Relaxed structures from a DFT study of PH adsorbed on Al/Co-terminated CoAl(110)

They can include metastable forms and reference structures, such as a clean host or a free molecule. Learned potentials proposed many of the starting structures, and made any amorphous part.

A slab (Al32Co32HP), relaxed in rev-vdW-DF2 with the first 32 atoms held:
66
Lattice="9.8332 0 0 -3.2777 9.2708 0 0 0 22.5" pbc="T T F"
Al 0 0 6
Co 2.458 0 6
Al 4.917 0 6
Co 7.375 0 6
Co -0.819 2.318 6
Al 1.639 2.318 6
Co 4.097 2.318 6
Al 6.555 2.318 6
Al -1.639 4.635 6
Co 0.819 4.635 6
Al 3.278 4.635 6
Co 5.736 4.635 6
Co -2.458 6.953 6
Al 0 6.953 6
Co 2.458 6.953 6
Al 4.917 6.953 6
Co 0.819 1.159 8.007
Al 3.278 1.159 8.007
Co 5.736 1.159 8.007
Al 8.194 1.159 8.007
Al 0 3.477 8.007
Co 2.458 3.477 8.007
Al 4.917 3.477 8.007
Co 7.375 3.477 8.007
Co -0.819 5.794 8.007
Al 1.639 5.794 8.007
Co 4.097 5.794 8.007
Al 6.555 5.794 8.007
Al -1.639 8.112 8.007
Co 0.819 8.112 8.007
Al 3.278 8.112 8.007
Co 5.736 8.112 8.007
Al 0.01 0.014 10.014
Co 2.455 0.002 9.996
Al 4.912 0.003 10.012
Co -0.816 2.315 9.996
Al 1.639 2.318 10.019
Co 4.093 2.321 9.996
Al 6.555 2.318 10.005
Al -1.634 4.632 10.012
Co 0.823 4.633 9.996
Al 3.268 4.622 10.014
Co 5.722 4.646 10.018
Co 2.473 6.943 10.018
Al 0 6.953 10.005
Al 4.916 6.953 10.017
Co 7.36 6.963 10.018
Co 4.112 9.26 10.018
Co 0.822 1.163 11.948
Co 5.736 1.183 11.927
Co 2.456 3.473 11.948
Co 7.375 3.453 11.927
Co -0.797 5.802 11.927
Co 0.797 8.104 11.927
Co 4.1 5.799 12.004
Co 5.733 8.108 12.004
Al 3.286 1.153 12.132
Al 8.188 1.161 12.142
Al -0.008 3.482 12.132
Al 4.924 3.475 12.143
Al 6.642 5.733 12.131
Al 1.635 5.8 12.142
Al -1.635 8.106 12.142
Al 3.192 8.172 12.128
P 4.916 6.954 13.579
H 4.907 6.96 15.011

A slab (Al32Co32HP), relaxed in rev-vdW-DF2 with the first 32 atoms held:
66
Lattice="9.8332 0 0 -3.2777 9.2708 0 0 0 22.5" pbc="T T F"
Al 0 0 6
Co 2.458 0 6
Al 4.917 0 6
Co 7.375 0 6
Co -0.819 2.318 6
Al 1.639 2.318 6
Co 4.097 2.318 6
Al 6.555 2.318 6
Al -1.639 4.635 6
Co 0.819 4.635 6
Al 3.278 4.635 6
Co 5.736 4.635 6
Co -2.458 6.953 6
Al 0 6.953 6
Co 2.458 6.953 6
Al 4.917 6.953 6
Co 0.819 1.159 8.007
Al 3.278 1.159 8.007
Co 5.736 1.159 8.007
Al 8.194 1.159 8.007
Al 0 3.477 8.007
Co 2.458 3.477 8.007
Al 4.917 3.477 8.007
Co 7.375 3.477 8.007
Co -0.819 5.794 8.007
Al 1.639 5.794 8.007
Co 4.097 5.794 8.007
Al 6.555 5.794 8.007
Al -1.639 8.112 8.007
Co 0.819 8.112 8.007
Al 3.278 8.112 8.007
Co 5.736 8.112 8.007
Co 2.467 0.001 10.001
Co 7.366 0.002 10.006
Al 1.642 2.317 10.005
Co 4.108 2.313 10.005
Al 6.559 2.315 10.029
Co 9.009 2.326 10.005
Al -1.637 4.637 10.024
Co 0.813 4.638 9.996
Al 3.27 4.641 10.011
Co 5.744 4.627 10.005
Co 7.377 6.945 10.001
Al -0.002 6.954 10.023
Co 2.453 6.958 9.996
Al 4.918 6.951 10.005
Al -3.268 9.264 10.014
Al 1.638 9.269 10.024
Co 0.854 1.164 11.932
Co 2.438 3.466 11.925
Co -0.82 5.788 11.95
Co 4.1 5.817 11.925
Co 0.825 8.115 11.95
Co 5.743 8.077 11.932
Co 5.78 1.171 12.028
Co 7.378 3.431 12.027
Al 8.278 1.099 12.087
Al 0.007 3.47 12.143
Al 4.846 3.527 12.097
Al 1.646 5.79 12.131
Al -1.64 8.113 12.136
Al 3.286 8.108 12.143
Al 3.305 1.173 12.157
Al 6.551 5.764 12.157
P 6.423 2.411 13.725
H 5.4 3.135 14.474
